Relaxed structures from a DFT study of these cases:
- bulk polar (Pca21) Hf0.5Zr0.5O2; ordered alloy, stress-free
- bulk fcc Pt; stress-free
- a shorted capacitor of polar (Pca21) Hf0.5Zr0.5O2 (001) between Pt(111) electrodes; 8 cation planes thick, ordered alloy, fcc Pt strained to fit the film, abrupt single-domain model

They can include metastable forms, forms that only their symmetry keeps from distorting, and reference structures, such as a clean host or a free molecule. Many lattices were held, and may come from another functional. Learned potentials proposed many of the starting structures, and made any amorphous part.

A periodic stack of film and electrode (16 Hf, 64 O, 40 Pt and 16 Zr atoms), relaxed in r2SCAN+rVV10 with its third lattice vector free:
136
Lattice="5.2469 5.0351 0 -5.2438 5.0351 0 -1.0642 -1.117 32.4408" pbc="T T T"
Zr 2.523 2.469 0.023
Zr 2.462 7.401 0.001
Hf -0.124 9.693 0.166
O -1.836 5.727 0.579
O 0.794 1.353 0.721
O 3.39 5.728 0.723
O 0.784 6.425 0.695
O -1.169 3.344 1.039
O 1.416 3.812 1.275
O -3.835 3.712 1.379
O -1.2 8.352 1.356
Hf 0.209 2.397 2.479
Zr -2.404 4.798 2.488
Zr 2.829 4.757 2.589
Hf 0.23 7.453 2.626
O -0.62 0.69 3.213
O -0.629 5.717 3.193
O -3.258 6.488 3.179
O 1.971 6.465 3.236
O -1.348 3.368 3.696
O -3.966 3.803 3.839
O 1.257 3.759 3.789
O -1.322 8.408 3.834
Hf -0.122 4.746 5.049
Zr -2.737 2.425 5.08
Zr 2.488 2.406 5.092
Hf -0.119 9.781 5.095
O 0.724 1.427 5.748
O -1.895 5.702 5.696
O 3.348 5.711 5.708
O 0.715 6.47 5.72
O -1.172 3.371 6.292
O -3.823 3.786 6.342
O 1.416 3.8 6.32
O -1.184 8.405 6.341
Hf 0.219 2.427 7.597
Zr -2.402 4.767 7.604
Zr 2.842 4.762 7.608
Hf 0.222 7.46 7.603
O -0.62 0.7 8.249
O -0.619 5.732 8.247
O -3.246 6.507 8.221
O 1.997 6.503 8.224
O -1.321 3.377 8.839
O -3.964 3.804 8.858
O 1.28 3.8 8.852
O -1.317 8.413 8.858
Zr -2.745 2.414 10.129
Zr 2.501 2.415 10.133
Hf -5.369 4.75 10.122
Hf -0.123 4.752 10.117
O 0.707 1.455 10.749
O -1.909 5.694 10.725
O 3.336 5.695 10.728
O 0.707 6.491 10.749
O -1.185 3.369 11.375
O -3.831 3.804 11.382
O 1.413 3.806 11.379
O -1.185 8.404 11.384
Hf 0.23 2.423 12.633
Zr -2.392 4.762 12.645
Zr 2.853 4.762 12.647
Hf 0.232 7.46 12.635
O -0.575 0.651 13.214
O -0.572 5.687 13.213
O -3.199 6.551 13.181
O 2.045 6.551 13.184
O -1.291 3.352 13.907
O -3.942 3.82 13.915
O 1.304 3.818 13.912
O -1.29 8.387 13.913
Zr -2.757 2.398 15.128
Zr 2.486 2.396 15.132
Hf -5.389 4.76 15.13
Hf -0.142 4.759 15.128
O -2.006 5.586 15.541
O 3.239 5.589 15.547
O 0.621 1.554 15.565
O 0.627 6.587 15.571
O -1.253 3.318 16.462
O -3.899 3.844 16.468
O 1.346 3.849 16.463
O -1.25 8.353 16.465
Hf 0.241 2.398 17.558
Zr -2.392 4.761 17.578
Zr 2.855 4.756 17.581
Hf 0.242 7.426 17.56
O -0.512 0.557 17.747
O -0.512 5.588 17.746
O -3.132 6.625 17.772
O 2.108 6.616 17.798
Pt -0.6 0.688 19.901
Pt -1.316 3.237 19.876
Pt -3.952 3.784 19.917
Pt 1.294 3.786 19.9
Pt -0.601 5.722 19.912
Pt -1.314 8.272 19.885
Pt -3.214 6.321 19.956
Pt 2.035 6.318 19.974
Pt -2.565 2.91 22.331
Pt 0.061 2.895 22.339
Pt 2.673 2.915 22.331
Pt -3.841 5.436 22.334
Pt -1.221 0.37 22.362
Pt -1.217 5.41 22.386
Pt 1.397 5.437 22.369
Pt 0.06 7.881 22.352
Pt -5.102 4.432 24.585
Pt -2.464 4.43 24.639
Pt 2.746 4.45 24.637
Pt -1.186 1.909 24.66
Pt 1.442 1.909 24.655
Pt 0.15 4.412 24.662
Pt -1.179 6.931 24.691
Pt 1.44 6.946 24.722
Pt -1.278 8.575 26.831
Pt -3.676 3.564 26.887
Pt 0.133 0.85 26.972
Pt -2.536 0.924 27.018
Pt -1.163 3.24 27.029
Pt -2.414 5.95 26.977
Pt 1.434 3.238 27.051
Pt 0.157 5.458 27.149
O 0.14 7.419 27.644
Pt -1.209 -0.071 29.333
Pt 0.075 2.449 29.336
Pt 2.729 2.554 29.341
Pt -3.768 5.075 29.317
Pt 0.153 7.603 29.593
Pt -2.498 2.526 29.669
Pt -1.171 4.86 29.651
Pt 1.451 5.204 29.741
O 0.035 2.362 31.326
O -2.431 7.469 31.347
O -4.943 2.761 31.494
Hf -1.132 3.662 32.381
